Relaxed structures from a DFT study of Co(CH3C(O)CHC(CH2)O)(acac)2 adsorbed on Si-terminated CoSi2(111)

They can include metastable forms and reference structures, such as a clean host or a free molecule. Learned potentials proposed many of the starting structures, and made any amorphous part.

A slab (C15Co49H20O6Si96, net moment 0.1 μB), relaxed in rev-vdW-DF2 with the first 72 atoms held:
186
Lattice="13.1029 0 0 -6.5515 11.3475 0 0 0 30" pbc="T T F"
Si 4.368 0 6
Si 10.919 0 6
Si 1.092 1.891 6
Si 7.643 1.891 6
Si -2.184 3.783 6
Si 4.368 3.783 6
Si 1.092 5.674 6
Si 7.643 5.674 6
Si -2.184 7.565 6
Si 4.368 7.565 6
Si -5.46 9.456 6
Si 1.092 9.456 6
Co 2.184 0 6.772
Co 8.735 0 6.772
Co -1.092 1.891 6.772
Co 5.46 1.891 6.772
Co 2.184 3.783 6.772
Co 8.735 3.783 6.772
Co -1.092 5.674 6.772
Co 5.459 5.674 6.772
Co -4.368 7.565 6.772
Co 2.184 7.565 6.772
Co -1.092 9.456 6.772
Co 5.459 9.456 6.772
Si 0 0 7.544
Si 6.551 0 7.544
Si 3.276 1.891 7.544
Si 9.827 1.891 7.544
Si 0 3.783 7.544
Si 6.551 3.783 7.544
Si -3.276 5.674 7.544
Si 3.276 5.674 7.544
Si 0 7.565 7.544
Si 6.551 7.565 7.544
Si -3.276 9.456 7.544
Si 3.276 9.456 7.544
Si 2.184 0 9.088
Si 8.735 0 9.088
Si -1.092 1.891 9.088
Si 5.46 1.891 9.088
Si 2.184 3.783 9.088
Si 8.735 3.783 9.088
Si -1.092 5.674 9.088
Si 5.459 5.674 9.088
Si -4.368 7.565 9.088
Si 2.184 7.565 9.088
Si -1.092 9.456 9.088
Si 5.459 9.456 9.088
Co 0 0 9.861
Co 6.551 0 9.861
Co 3.276 1.891 9.861
Co 9.827 1.891 9.861
Co 0 3.783 9.861
Co 6.551 3.783 9.861
Co -3.276 5.674 9.861
Co 3.276 5.674 9.861
Co 0 7.565 9.861
Co 6.551 7.565 9.861
Co -3.276 9.456 9.861
Co 3.276 9.456 9.861
Si 4.368 0 10.633
Si 10.919 0 10.633
Si 1.092 1.891 10.633
Si 7.643 1.891 10.633
Si -2.184 3.783 10.633
Si 4.368 3.783 10.633
Si 1.092 5.674 10.633
Si 7.643 5.674 10.633
Si -2.184 7.565 10.633
Si 4.368 7.565 10.633
Si -5.46 9.456 10.633
Si 1.092 9.456 10.633
Si 3.278 1.885 12.18
Si 9.835 1.882 12.174
Si 0.01 3.783 12.184
Si 6.556 3.784 12.175
Si -3.262 5.675 12.181
Si 3.273 5.683 12.171
Si -0.005 7.555 12.184
Si 6.55 7.581 12.177
Si 3.275 9.447 12.177
Si -3.293 9.459 12.189
Si -0.021 11.346 12.182
Si 6.549 11.34 12.183
Co 1.105 1.883 12.926
Co 7.635 1.895 12.943
Co -2.177 3.782 12.941
Co 4.366 3.776 12.934
Co 7.662 5.684 12.924
Co -2.185 7.569 12.936
Co 1.076 9.447 12.928
Co 1.097 5.678 12.952
Co 4.37 7.58 12.974
Co 7.626 9.464 12.966
Co -2.2 11.345 12.956
Co 4.374 11.324 12.979
Si 5.469 5.674 13.593
Si 2.177 11.334 13.613
Si -1.082 1.882 13.662
Si 5.449 1.883 13.714
Si 2.187 3.786 13.696
Si 8.746 3.777 13.682
Si -1.09 5.682 13.713
Si -4.372 7.575 13.709
Si 2.188 7.578 13.715
Si -1.103 9.458 13.717
Si 2.164 0 13.751
Si 5.463 9.45 13.806
Si 1.116 1.912 15.238
Si 7.69 5.675 15.23
Si -2.191 7.582 15.249
Si 1.062 9.458 15.245
Si 7.616 1.919 15.258
Si -2.168 3.796 15.263
Si 4.346 3.763 15.254
Si 1.104 5.707 15.273
Si 4.376 7.552 15.312
Si 7.632 9.464 15.292
Si -2.236 11.346 15.272
Si 4.404 11.326 15.326
Co 8.714 0.032 15.843
Co 5.495 5.627 15.812
Co -1.056 1.897 15.924
Co 5.427 1.875 16.027
Co 2.188 3.812 15.993
Co 8.759 3.782 15.98
Co -1.087 5.702 16.018
Co -4.364 7.57 16.011
Co 2.194 7.608 16.014
Co -1.122 9.469 16.026
Co 2.12 0.009 16.084
Co 5.477 9.43 16.175
Si 0 3.797 16.624
Si 6.569 3.764 16.596
Si 0.006 11.345 16.647
Si 3.249 1.905 16.694
Si 9.878 1.883 16.681
Si -3.268 5.675 16.673
Si 3.322 5.685 16.729
Si 6.562 7.483 16.669
Si 0 7.59 16.681
Si -3.299 9.465 16.719
Si 3.257 9.517 16.708
Si 13.05 0.036 16.854
O 3.266 10.317 18.347
O 9.949 1.786 18.421
C 3.915 5.704 18.644
O 12.536 0.002 18.676
H 0.428 2.518 18.743
H 6.656 5.772 18.73
C 6.248 6.788 18.719
H 4.4 4.736 18.832
C 4.796 6.868 18.825
Co 5.083 9.64 18.846
H 1.246 8.651 18.85
H 1.708 1.339 19
O 4.216 7.994 18.952
H 2.993 5.821 19.232
C 2.254 10.49 19.237
H 8.249 3.59 19.302
H 8.884 6.612 19.32
C 7.085 7.785 19.348
C 9.066 1.643 19.39
O 6.776 9.011 19.393
C 0.814 1.782 19.476
C 8.508 0.41 19.733
C -0.194 0.732 19.73
C 1.554 9.274 19.714
C 8.4 7.379 19.941
H -4.042 8.25 20.031
C 8.68 2.913 20.067
H 2.246 8.65 20.302
H 0.672 9.53 20.313
H 1.098 2.303 20.398
H 7.736 0.437 20.504
H 9.576 3.422 20.458
O 4.578 9.884 20.751
H 7.957 2.758 20.878
H 8.223 6.951 20.943
C 12.381 0.548 20.996
C 4.938 10.887 21.436
H -0.399 1.272 21.743
H 3.296 11.298 22.733
C 4.349 10.985 22.822
H 4.359 9.997 23.302
H 11.428 0.365 23.451

A slab (C15Co49H20O6Si96, net moment 2 μB), relaxed in rev-vdW-DF2 with the first 72 atoms held:
186
Lattice="13.1029 0 0 -6.5515 11.3475 0 0 0 30" pbc="T T F"
Si 4.368 0 6
Si 10.919 0 6
Si 1.092 1.891 6
Si 7.643 1.891 6
Si -2.184 3.783 6
Si 4.368 3.783 6
Si 1.092 5.674 6
Si 7.643 5.674 6
Si -2.184 7.565 6
Si 4.368 7.565 6
Si -5.46 9.456 6
Si 1.092 9.456 6
Co 2.184 0 6.772
Co 8.735 0 6.772
Co -1.092 1.891 6.772
Co 5.46 1.891 6.772
Co 2.184 3.783 6.772
Co 8.735 3.783 6.772
Co -1.092 5.674 6.772
Co 5.459 5.674 6.772
Co -4.368 7.565 6.772
Co 2.184 7.565 6.772
Co -1.092 9.456 6.772
Co 5.459 9.456 6.772
Si 0 0 7.544
Si 6.551 0 7.544
Si 3.276 1.891 7.544
Si 9.827 1.891 7.544
Si 0 3.783 7.544
Si 6.551 3.783 7.544
Si -3.276 5.674 7.544
Si 3.276 5.674 7.544
Si 0 7.565 7.544
Si 6.551 7.565 7.544
Si -3.276 9.456 7.544
Si 3.276 9.456 7.544
Si 2.184 0 9.088
Si 8.735 0 9.088
Si -1.092 1.891 9.088
Si 5.46 1.891 9.088
Si 2.184 3.783 9.088
Si 8.735 3.783 9.088
Si -1.092 5.674 9.088
Si 5.459 5.674 9.088
Si -4.368 7.565 9.088
Si 2.184 7.565 9.088
Si -1.092 9.456 9.088
Si 5.459 9.456 9.088
Co 0 0 9.861
Co 6.551 0 9.861
Co 3.276 1.891 9.861
Co 9.827 1.891 9.861
Co 0 3.783 9.861
Co 6.551 3.783 9.861
Co -3.276 5.674 9.861
Co 3.276 5.674 9.861
Co 0 7.565 9.861
Co 6.551 7.565 9.861
Co -3.276 9.456 9.861
Co 3.276 9.456 9.861
Si 4.368 0 10.633
Si 10.919 0 10.633
Si 1.092 1.891 10.633
Si 7.643 1.891 10.633
Si -2.184 3.783 10.633
Si 4.368 3.783 10.633
Si 1.092 5.674 10.633
Si 7.643 5.674 10.633
Si -2.184 7.565 10.633
Si 4.368 7.565 10.633
Si -5.46 9.456 10.633
Si 1.092 9.456 10.633
Si 0.003 0.003 12.18
Si 3.272 1.897 12.188
Si 9.82 1.888 12.179
Si -0.003 3.781 12.184
Si 6.54 3.788 12.186
Si 3.277 5.673 12.177
Si 9.818 5.669 12.185
Si 0.008 7.56 12.174
Si 6.552 7.562 12.18
Si 3.277 9.437 12.182
Si -3.272 9.463 12.184
Si -0.001 11.331 12.187
Co 4.366 0.006 12.941
Co 10.919 0.001 12.932
Co 1.09 1.897 12.945
Co 7.629 1.891 12.924
Co 10.913 3.773 12.935
Co 1.096 5.671 12.941
Co -2.178 7.567 12.928
Co -5.454 9.46 12.939
Co 4.362 3.791 12.953
Co 7.634 5.669 12.957
Co 4.378 7.544 12.956
Co 1.091 9.438 12.969
Si 2.179 0.01 13.718
Si -1.085 1.888 13.717
Si 5.452 1.894 13.723
Si 2.184 3.791 13.735
Si 8.731 3.774 13.705
Si -1.099 5.671 13.685
Si 2.198 7.56 13.724
Si 8.729 7.565 13.672
Si -1.095 9.455 13.706
Si 5.457 9.453 13.689
Si 2.182 11.34 13.66
Si 5.465 5.667 13.765
Si 10.928 0.019 15.249
Si 7.634 1.895 15.225
Si 10.923 3.762 15.242
Si 1.05 5.687 15.226
Si -2.189 7.564 15.237
Si 1.106 1.923 15.264
Si 4.363 3.782 15.262
Si 7.627 5.657 15.281
Si 4.397 7.54 15.268
Si 1.082 9.415 15.301
Si -5.455 9.476 15.263
Si -2.202 11.343 15.253
Co 8.715 0.012 15.926
Co -4.36 7.556 15.947
Co 2.152 0.018 16.031
Co -1.068 1.872 16.033
Co 5.447 1.879 16.031
Co 8.751 3.771 16.012
Co -1.114 5.665 15.973
Co 2.254 7.525 16.002
Co -1.112 9.45 16.008
Co 5.459 9.471 15.972
Co 2.195 3.825 16.064
Co 5.487 5.649 16.083
Si 3.286 9.509 16.619
Si 3.268 1.89 16.671
Si 9.832 1.87 16.669
Si 6.609 3.701 16.669
Si -0.014 3.788 16.66
Si -3.27 5.674 16.67
Si -0.049 7.561 16.733
Si 6.593 7.617 16.666
Si -3.294 9.46 16.668
Si 0.004 11.339 16.668
Si 6.536 11.328 16.817
Si 2.958 5.607 17.093
O 4.479 5.735 17.936
O 2.249 6.889 18.034
O 6.445 7.704 18.396
O 3.236 9.418 18.36
C 0.939 7.355 18.48
Co 5.222 9.304 18.574
O 6.343 10.959 18.641
H 0.195 5.364 18.931
H 1.862 1.291 18.959
H 0.351 2.193 19.012
H 3.991 3.336 19.145
C 4.864 5.294 19.18
C 1.096 8.671 19.163
C 2.103 9.565 19.162
H 8.782 0.346 19.303
C 0.318 6.338 19.427
C 6.893 6.813 19.375
C 0.965 1.471 19.582
H -4.369 7.846 19.574
H -0.68 6.681 19.74
C 0.218 0.204 19.762
C 3.997 4.237 19.783
C 5.984 5.761 19.781
H 0.237 8.942 19.783
H 2.953 4.584 19.862
C 8.111 7.018 19.911
C 2.138 10.819 19.97
H 0.952 6.222 20.324
H 1.261 1.908 20.543
O 5.15 9.119 20.517
H 3.016 10.817 20.636
H 1.229 10.926 20.576
H 6.25 5.273 20.721
H 8.496 6.343 20.674
H 4.354 3.968 20.785
C 6.533 11.008 21.012
C 5.79 9.838 21.342
H 0.414 0.21 21.847
C 5.746 9.39 22.781
H 6.42 8.525 22.898
H 4.733 9.05 23.032
H 6.063 10.175 23.478

A slab (C15Co49H20O6Si96), relaxed in rev-vdW-DF2 with the first 72 atoms held:
186
Lattice="13.1029 0 0 -6.5515 11.3475 0 0 0 30" pbc="T T F"
Si 4.368 0 6
Si 10.919 0 6
Si 1.092 1.891 6
Si 7.643 1.891 6
Si -2.184 3.783 6
Si 4.368 3.783 6
Si 1.092 5.674 6
Si 7.643 5.674 6
Si -2.184 7.565 6
Si 4.368 7.565 6
Si -5.46 9.456 6
Si 1.092 9.456 6
Co 2.184 0 6.772
Co 8.735 0 6.772
Co -1.092 1.891 6.772
Co 5.46 1.891 6.772
Co 2.184 3.783 6.772
Co 8.735 3.783 6.772
Co -1.092 5.674 6.772
Co 5.459 5.674 6.772
Co -4.368 7.565 6.772
Co 2.184 7.565 6.772
Co -1.092 9.456 6.772
Co 5.459 9.456 6.772
Si 0 0 7.544
Si 6.551 0 7.544
Si 3.276 1.891 7.544
Si 9.827 1.891 7.544
Si 0 3.783 7.544
Si 6.551 3.783 7.544
Si -3.276 5.674 7.544
Si 3.276 5.674 7.544
Si 0 7.565 7.544
Si 6.551 7.565 7.544
Si -3.276 9.456 7.544
Si 3.276 9.456 7.544
Si 2.184 0 9.088
Si 8.735 0 9.088
Si -1.092 1.891 9.088
Si 5.46 1.891 9.088
Si 2.184 3.783 9.088
Si 8.735 3.783 9.088
Si -1.092 5.674 9.088
Si 5.459 5.674 9.088
Si -4.368 7.565 9.088
Si 2.184 7.565 9.088
Si -1.092 9.456 9.088
Si 5.459 9.456 9.088
Co 0 0 9.861
Co 6.551 0 9.861
Co 3.276 1.891 9.861
Co 9.827 1.891 9.861
Co 0 3.783 9.861
Co 6.551 3.783 9.861
Co -3.276 5.674 9.861
Co 3.276 5.674 9.861
Co 0 7.565 9.861
Co 6.551 7.565 9.861
Co -3.276 9.456 9.861
Co 3.276 9.456 9.861
Si 4.368 0 10.633
Si 10.919 0 10.633
Si 1.092 1.891 10.633
Si 7.643 1.891 10.633
Si -2.184 3.783 10.633
Si 4.368 3.783 10.633
Si 1.092 5.674 10.633
Si 7.643 5.674 10.633
Si -2.184 7.565 10.633
Si 4.368 7.565 10.633
Si -5.46 9.456 10.633
Si 1.092 9.456 10.633
Si 3.286 1.899 12.177
Si 9.826 1.878 12.185
Si -0.003 3.785 12.178
Si 6.555 3.781 12.18
Si 9.84 5.648 12.187
Si 3.284 5.695 12.185
Si -0.001 7.561 12.184
Si 6.55 7.552 12.19
Si -3.281 9.447 12.183
Si 3.262 9.451 12.18
Si -6.549 11.343 12.175
Si -0.035 11.346 12.189
Co 1.104 1.906 12.911
Co 7.637 1.889 12.929
Co 4.377 3.8 12.935
Co 1.092 5.673 12.928
Co 7.652 5.657 12.94
Co -2.178 7.555 12.941
Co 7.637 9.449 12.944
Co 1.072 9.458 12.945
Co 4.376 11.332 12.947
Co 10.929 3.756 12.955
Co 4.373 7.585 12.974
Co -2.223 11.345 12.977
Si 2.143 0.009 13.735
Si -1.074 1.87 13.702
Si 5.449 1.893 13.69
Si 2.207 3.803 13.707
Si 8.749 3.763 13.722
Si -1.086 5.653 13.722
Si 5.473 5.693 13.721
Si 2.181 7.572 13.699
Si 8.742 7.551 13.695
Si -1.119 9.456 13.71
Si 5.463 9.456 13.746
Si 2.174 11.342 13.685
Si 7.608 1.901 15.242
Si 1.13 1.977 15.182
Si 4.393 3.828 15.248
Si 1.107 5.669 15.238
Si -5.429 9.402 15.239
Si 4.3 11.331 15.249
Si 4.23 0.013 15.299
Si -2.122 3.682 15.282
Si 7.691 5.633 15.253
Si -2.141 7.505 15.252
Si 4.39 7.644 15.311
Si 1.012 9.447 15.267
Co 8.665 0.001 15.96
Co -0.952 1.714 16.033
Co 5.399 1.89 15.97
Co 8.789 3.732 16.034
Co 2.228 3.799 16.018
Co -1.064 5.596 16.029
Co 5.486 5.714 16.022
Co -4.299 7.54 15.98
Co 2.165 7.568 15.98
Co -1.194 9.47 16.016
Co 5.53 9.557 16.049
Co 1.89 0.044 16.076
Si 6.628 7.549 16.6
Si 6.504 0.011 16.659
Si 9.889 1.827 16.674
Si 3.229 1.865 16.733
Si 0.036 3.727 16.697
Si 6.569 3.766 16.675
Si -3.251 5.644 16.709
Si 3.287 5.694 16.683
Si -0.024 7.562 16.684
Si 3.189 9.461 16.686
Si -3.379 9.556 16.756
Si 0.243 0.44 17.672
O 5.684 10.438 18.053
O 3.265 1.217 18.473
C 3.669 9.412 18.627
Co -4.249 10.844 18.59
H 4.646 3.54 18.679
H 4.17 8.433 18.697
C 4.588 10.515 18.813
O -5.126 9.207 18.89
O -0.202 1.438 19.068
H 2.777 9.455 19.264
C 4.167 1.584 19.408
H 6.34 7.153 19.439
O -2.678 9.963 19.52
C 10.887 0.298 19.599
C 4.293 3.052 19.607
H 8.036 6.713 19.634
H 0.08 9.517 19.593
C 11.77 1.372 19.718
H 3.301 3.477 19.831
H -1.889 3.404 19.853
C 7.622 8.773 20.05
C -1.698 10.592 19.993
C 4.935 0.675 20.083
C 7.227 7.319 20.073
H 9.965 0.315 20.179
O 1.833 0.232 20.38
H 4.997 3.286 20.415
C 11.463 2.575 20.541
C -0.534 9.769 20.477
H 5.703 1.085 20.739
H -0.892 8.823 20.905
H -0.75 2.886 21.108
H 7.011 6.974 21.091
H 10.617 2.41 21.218
C 7.566 9.521 21.231
H 0.093 10.309 21.198
C -5.19 10.881 21.33
H 7.211 9.016 22.129
C 1.165 0.261 22.64
H 0.302 0.94 22.553
H 2.047 0.881 22.852
H -5.568 10.92 23.474

A slab (C15Co49H20O6Si96, net moment 2 μB), relaxed in rev-vdW-DF2 with the first 72 atoms held:
186
Lattice="13.1029 0 0 -6.5515 11.3475 0 0 0 30" pbc="T T F"
Si 4.368 0 6
Si 10.919 0 6
Si 1.092 1.891 6
Si 7.643 1.891 6
Si -2.184 3.783 6
Si 4.368 3.783 6
Si 1.092 5.674 6
Si 7.643 5.674 6
Si -2.184 7.565 6
Si 4.368 7.565 6
Si -5.46 9.456 6
Si 1.092 9.456 6
Co 2.184 0 6.772
Co 8.735 0 6.772
Co -1.092 1.891 6.772
Co 5.46 1.891 6.772
Co 2.184 3.783 6.772
Co 8.735 3.783 6.772
Co -1.092 5.674 6.772
Co 5.459 5.674 6.772
Co -4.368 7.565 6.772
Co 2.184 7.565 6.772
Co -1.092 9.456 6.772
Co 5.459 9.456 6.772
Si 0 0 7.544
Si 6.551 0 7.544
Si 3.276 1.891 7.544
Si 9.827 1.891 7.544
Si 0 3.783 7.544
Si 6.551 3.783 7.544
Si -3.276 5.674 7.544
Si 3.276 5.674 7.544
Si 0 7.565 7.544
Si 6.551 7.565 7.544
Si -3.276 9.456 7.544
Si 3.276 9.456 7.544
Si 2.184 0 9.088
Si 8.735 0 9.088
Si -1.092 1.891 9.088
Si 5.46 1.891 9.088
Si 2.184 3.783 9.088
Si 8.735 3.783 9.088
Si -1.092 5.674 9.088
Si 5.459 5.674 9.088
Si -4.368 7.565 9.088
Si 2.184 7.565 9.088
Si -1.092 9.456 9.088
Si 5.459 9.456 9.088
Co 0 0 9.861
Co 6.551 0 9.861
Co 3.276 1.891 9.861
Co 9.827 1.891 9.861
Co 0 3.783 9.861
Co 6.551 3.783 9.861
Co -3.276 5.674 9.861
Co 3.276 5.674 9.861
Co 0 7.565 9.861
Co 6.551 7.565 9.861
Co -3.276 9.456 9.861
Co 3.276 9.456 9.861
Si 4.368 0 10.633
Si 10.919 0 10.633
Si 1.092 1.891 10.633
Si 7.643 1.891 10.633
Si -2.184 3.783 10.633
Si 4.368 3.783 10.633
Si 1.092 5.674 10.633
Si 7.643 5.674 10.633
Si -2.184 7.565 10.633
Si 4.368 7.565 10.633
Si -5.46 9.456 10.633
Si 1.092 9.456 10.633
Si 3.29 1.914 12.173
Si 9.822 1.887 12.172
Si 0.002 3.795 12.178
Si 6.56 3.771 12.187
Si 9.832 5.649 12.191
Si 3.295 5.684 12.18
Si 6.544 7.541 12.177
Si -0.011 7.57 12.184
Si -3.276 9.443 12.184
Si 3.269 9.441 12.18
Si -0.008 11.345 12.182
Si 6.524 11.346 12.166
Co 4.367 0.008 12.934
Co 1.089 1.906 12.921
Co 7.644 1.879 12.941
Co 1.099 5.692 12.927
Co 7.641 5.662 12.946
Co 7.626 9.438 12.92
Co 1.079 9.453 12.945
Co 10.885 0.001 12.971
Co -2.165 3.76 12.961
Co 4.393 3.804 12.973
Co -2.193 7.549 12.954
Co 4.383 7.562 12.993
Si 2.176 0.003 13.59
Si -1.077 1.869 13.708
Si 5.454 1.892 13.72
Si 2.204 3.816 13.688
Si 8.746 3.762 13.685
Si -1.085 5.662 13.721
Si 2.194 7.579 13.703
Si 8.722 7.551 13.727
Si -1.111 9.455 13.7
Si 5.456 9.464 13.676
Si 2.142 11.33 13.743
Si 5.488 5.686 13.781
Si 7.638 1.833 15.24
Si 1.179 2.006 15.207
Si 1.085 5.709 15.225
Si -5.422 9.407 15.226
Si 4.252 0.017 15.251
Si 10.739 0.009 15.257
Si -2.085 3.67 15.283
Si 4.387 3.832 15.302
Si 7.698 5.614 15.258
Si -2.189 7.498 15.273
Si 4.45 7.628 15.301
Si 1.031 9.425 15.258
Co 2.032 0.024 15.855
Co 12.135 1.633 16.049
Co 5.395 1.891 16.027
Co 8.823 3.703 15.972
Co 2.226 3.873 15.976
Co -1.069 5.592 16.035
Co 8.722 7.515 16.048
Co 2.232 7.595 15.996
Co -1.167 9.438 15.998
Co 5.537 9.683 15.955
Co 5.564 5.702 16.136
Co 2.03 11.288 16.165
Si 6.656 3.665 16.605
Si -3.342 9.485 16.63
Si -0.162 11.34 16.612
Si 9.908 1.855 16.72
Si 0.047 3.694 16.685
Si 9.842 5.633 16.703
Si -0.001 7.544 16.675
Si 6.548 7.708 16.721
Si 3.316 9.465 16.659
Si 3.217 1.842 16.84
Si 3.288 5.747 16.757
Si 0.511 0.635 17.521
H 5.771 5.381 17.835
C 4.718 5.784 18.169
C 2.418 11.086 18.211
O 3.459 10.012 18.298
O 5.896 7.868 18.37
C 9.473 1.138 18.544
O 1.151 1.788 18.601
Co 5.391 10.289 18.581
O -5.725 10.617 18.588
C 2.562 1.602 18.78
H 8.604 1.768 18.792
H 4.393 4.966 18.829
C 4.998 7.028 18.905
H 0.932 9.654 18.91
H 2.755 3.69 19.237
C 1.361 10.624 19.205
H 7.095 0.011 19.288
C 2.838 0.26 19.367
C 10.605 1.435 19.417
H 10.288 3.565 19.361
C -4.592 10.571 19.373
H -4.512 8.431 19.467
O 11.595 0.682 19.552
C 3.074 2.728 19.665
H 4.172 2.699 19.736
H 3.775 0.132 19.914
C 10.645 2.794 20.064
C 4.406 7.322 20.117
C -4.451 9.302 20.141
H 1.831 10.509 20.2
H -1.435 3.024 20.385
H 3.732 6.572 20.531
O 5.28 9.513 20.465
H 2.646 2.633 20.677
H -3.492 9.279 20.674
H 9.972 2.812 20.936
C 4.637 8.505 20.873
H -5.275 9.214 20.866
H 3.154 9.231 22.229
C 4.053 8.594 22.263
H 3.771 7.614 22.669
H 4.773 9.085 22.931

A slab (C15Co49H20O6Si96, net moment 2.7 μB), relaxed in rev-vdW-DF2 with the first 72 atoms held:
186
Lattice="13.1029 0 0 -6.5515 11.3475 0 0 0 30" pbc="T T F"
Si 4.368 0 6
Si 10.919 0 6
Si 1.092 1.891 6
Si 7.643 1.891 6
Si -2.184 3.783 6
Si 4.368 3.783 6
Si 1.092 5.674 6
Si 7.643 5.674 6
Si -2.184 7.565 6
Si 4.368 7.565 6
Si -5.46 9.456 6
Si 1.092 9.456 6
Co 2.184 0 6.772
Co 8.735 0 6.772
Co -1.092 1.891 6.772
Co 5.46 1.891 6.772
Co 2.184 3.783 6.772
Co 8.735 3.783 6.772
Co -1.092 5.674 6.772
Co 5.459 5.674 6.772
Co -4.368 7.565 6.772
Co 2.184 7.565 6.772
Co -1.092 9.456 6.772
Co 5.459 9.456 6.772
Si 0 0 7.544
Si 6.551 0 7.544
Si 3.276 1.891 7.544
Si 9.827 1.891 7.544
Si 0 3.783 7.544
Si 6.551 3.783 7.544
Si -3.276 5.674 7.544
Si 3.276 5.674 7.544
Si 0 7.565 7.544
Si 6.551 7.565 7.544
Si -3.276 9.456 7.544
Si 3.276 9.456 7.544
Si 2.184 0 9.088
Si 8.735 0 9.088
Si -1.092 1.891 9.088
Si 5.46 1.891 9.088
Si 2.184 3.783 9.088
Si 8.735 3.783 9.088
Si -1.092 5.674 9.088
Si 5.459 5.674 9.088
Si -4.368 7.565 9.088
Si 2.184 7.565 9.088
Si -1.092 9.456 9.088
Si 5.459 9.456 9.088
Co 0 0 9.861
Co 6.551 0 9.861
Co 3.276 1.891 9.861
Co 9.827 1.891 9.861
Co 0 3.783 9.861
Co 6.551 3.783 9.861
Co -3.276 5.674 9.861
Co 3.276 5.674 9.861
Co 0 7.565 9.861
Co 6.551 7.565 9.861
Co -3.276 9.456 9.861
Co 3.276 9.456 9.861
Si 4.368 0 10.633
Si 10.919 0 10.633
Si 1.092 1.891 10.633
Si 7.643 1.891 10.633
Si -2.184 3.783 10.633
Si 4.368 3.783 10.633
Si 1.092 5.674 10.633
Si 7.643 5.674 10.633
Si -2.184 7.565 10.633
Si 4.368 7.565 10.633
Si -5.46 9.456 10.633
Si 1.092 9.456 10.633
Si 0.014 11.317 12.148
Si 3.251 1.886 12.16
Si 9.828 1.886 12.175
Si -0.022 3.785 12.174
Si 6.566 3.793 12.159
Si -3.267 5.686 12.181
Si 3.267 5.67 12.182
Si 0.006 7.54 12.18
Si 6.567 7.584 12.187
Si 3.283 9.427 12.183
Si -3.28 9.459 12.18
Si 6.531 11.345 12.181
Co 1.079 1.893 12.943
Co 4.358 3.8 12.937
Co 7.65 5.677 12.932
Co 1.1 9.435 12.944
Co 4.352 11.324 12.932
Co 4.375 0.005 12.966
Co 7.653 1.879 12.963
Co 10.894 3.787 12.963
Co 1.087 5.651 13
Co 4.39 7.545 12.951
Co -2.181 7.57 12.964
Co -5.453 9.488 12.984
Si 5.448 1.933 13.496
Si 11.98 1.882 13.652
Si 2.191 3.76 13.685
Si 8.73 3.821 13.744
Si -1.101 5.677 13.697
Si 5.477 5.658 13.712
Si 2.204 7.545 13.696
Si -4.36 7.585 13.672
Si -1.082 9.441 13.677
Si 5.447 9.455 13.727
Si 2.182 11.321 13.693
Si 2.149 0.033 13.757
Si 0.925 1.897 15.237
Si 7.811 1.991 15.235
Si 4.505 3.592 15.222
Si 7.698 5.754 15.229
Si 1.138 9.351 15.241
Si -2.406 11.232 15.232
Si 10.87 3.857 15.306
Si 1.154 5.545 15.343
Si 4.441 7.462 15.27
Si -2.134 7.673 15.319
Si -5.506 9.547 15.323
Si 4.26 11.326 15.253
Co 5.713 1.368 15.663
Co 11.864 1.887 15.914
Co -4.361 7.657 15.941
Co -1.056 9.622 15.936
Co 2.298 3.561 15.959
Co 5.569 5.468 16.03
Co -1.056 5.741 15.967
Co 2.259 7.457 15.977
Co 5.398 9.448 16.036
Co 2.005 11.335 16.038
Co 8.669 3.877 16.109
Co 2.12 0.187 16.171
Si 3.346 5.574 16.625
Si 3.213 9.454 16.639
Si 12.983 0.033 16.692
Si 3.699 1.806 16.737
Si 9.757 1.886 16.728
Si -0.042 3.761 16.683
Si -3.248 5.762 16.667
Si 6.531 7.536 16.68
Si 0.058 7.612 16.705
Si -3.37 9.528 16.743
Si 6.459 3.41 16.79
Si 6.735 0.117 17.377
O -0.558 9.993 17.928
O 4.287 2.393 18.228
C -0.238 8.646 18.423
O -3.146 9.582 18.42
C 5.672 2.664 18.493
C -0.03 3.641 18.639
Co 2.814 0.578 18.875
C 6.377 1.352 18.931
H 1.842 9.139 18.855
O 1.818 2.25 19.039
H -1.074 3.789 18.956
H 0.605 4.468 18.993
C 0.54 2.331 19.061
C -1.415 8.097 19.151
C -2.696 8.514 19.176
H 7.39 1.612 19.282
H 5.202 4.624 19.277
C 0.981 8.649 19.333
C -0.306 1.239 19.384
H 11.723 1.426 19.413
H 8.519 7.535 19.371
C 5.707 3.706 19.61
H 1.276 7.611 19.553
H 5.727 9.422 19.612
O -5.183 10.921 19.744
H -1.18 7.227 19.771
C -6.401 11.314 19.794
H 6.748 3.958 19.867
O 4.445 0.339 20.012
C 5.663 0.63 20.012
C -3.769 7.906 20.017
H 0.754 9.153 20.286
C 5.708 10.293 20.287
H 4.686 10.691 20.326
H 5.19 3.334 20.511
H -3.382 7.077 20.623
H -4.207 8.675 20.672
H 0.947 11.332 20.966
C 6.461 0.236 21.227
H 6.006 9.945 21.287
H -0.574 10.754 21.757
H 6.501 1.109 21.901
